Relaxed crystal structures

Ca5V3O12 (Pnma), relaxed in r2SCAN:
{"group": "Pnma", "cell": {"a": 6.763, "b": 15.989, "c": 10.389}, "sites": [["Ca", "4c", 0.0449, 0.25, 0.1852], ["Ca", "8d", 0.1263, 0.5919, 0.5654], ["Ca", "8d", 0.1801, 0.6063, 0.1689], ["V", "4c", 0.0274, 0.25, 0.5783], ["V", "8d", 0.1391, 0.5721, 0.871], ["O", "4c", 0.2764, 0.25, 0.5948], ["O", "4c", 0.4495, 0.25, 0.0782], ["O", "8d", 0.042, 0.1205, 0.0366], ["O", "8d", 0.0532, 0.6578, 0.3562], ["O", "8d", 0.076, 0.0097, 0.7684], ["O", "8d", 0.1877, 0.0412, 0.4867], ["O", "8d", 0.2215, 0.6519, 0.7696]]}

TiVO3 (R3c), relaxed in r2SCAN:
{"group": "R3c", "cell": {"a": 5.026, "c": 14.014}, "sites": [["Ti", "6a", 0, 0, 0], ["V", "6a", 0, 0, 0.1959], ["O", "18b", 0.0142, 0.362, 0.2663]]}

TiVO3 (R-3), relaxed in r2SCAN:
{"group": "R-3", "cell": {"a": 5.053, "c": 13.954}, "sites": [["V", "6c", 0, 0, 0.3451], ["Ti", "6c", 0, 0, 0.1479], ["O", "18f", 0.3159, 0.0128, 0.2471]]}

TiVO3 (R-3), relaxed in HSE06:
{"group": "R-3", "cell": {"a": 5.056, "c": 14.098}, "sites": [["V", "6c", 0, 0, 0.3459], ["Ti", "6c", 0, 0, 0.1465], ["O", "18f", 0.3176, 0.0204, 0.2451]]}

CaRuO4 (Pbcn), relaxed in r2SCAN:
{"group": "Pbcn", "cell": {"a": 5.239, "b": 12.071, "c": 4.989}, "sites": [["Ca", "4c", 0, 0.1454, 0.25], ["Ru", "4c", 0, 0.4151, 0.25], ["O", "8d", 0.2172, 0.4659, 0.514], ["O", "8d", 0.1938, 0.3124, 0.0898]]}

CaRuO4 (P-1), relaxed in r2SCAN:
{"group": "P-1", "cell": {"a": 5.057, "b": 5.333, "c": 6.475, "alpha": 111.15, "beta": 107, "gamma": 93.1}, "sites": [["Ca", "2i", 0.1126, 0.352, 0.2359], ["Ru", "2i", 0.3864, 0.1353, 0.7136], ["O", "2i", 0.1267, 0.3006, 0.5902], ["O", "2i", 0.2209, 0.0579, 0.9002], ["O", "2i", 0.2961, 0.6467, 0.0876], ["O", "2i", 0.452, 0.7981, 0.5565]]}

Ca5Ir3O12 (P-62m), relaxed in r2SCAN:
{"group": "P-62m", "cell": {"a": 9.393, "c": 3.205}, "sites": [["Ca", "2c", "1/3", "2/3", 0], ["Ca", "3f", 0.285, 0, 0], ["Ir", "3g", 0.6683, 0, 0.5], ["O", "3f", 0.5381, 0, 0], ["O", "3f", 0.8018, 0, 0], ["O", "6k", 0.2058, 0.4452, 0.5]]}
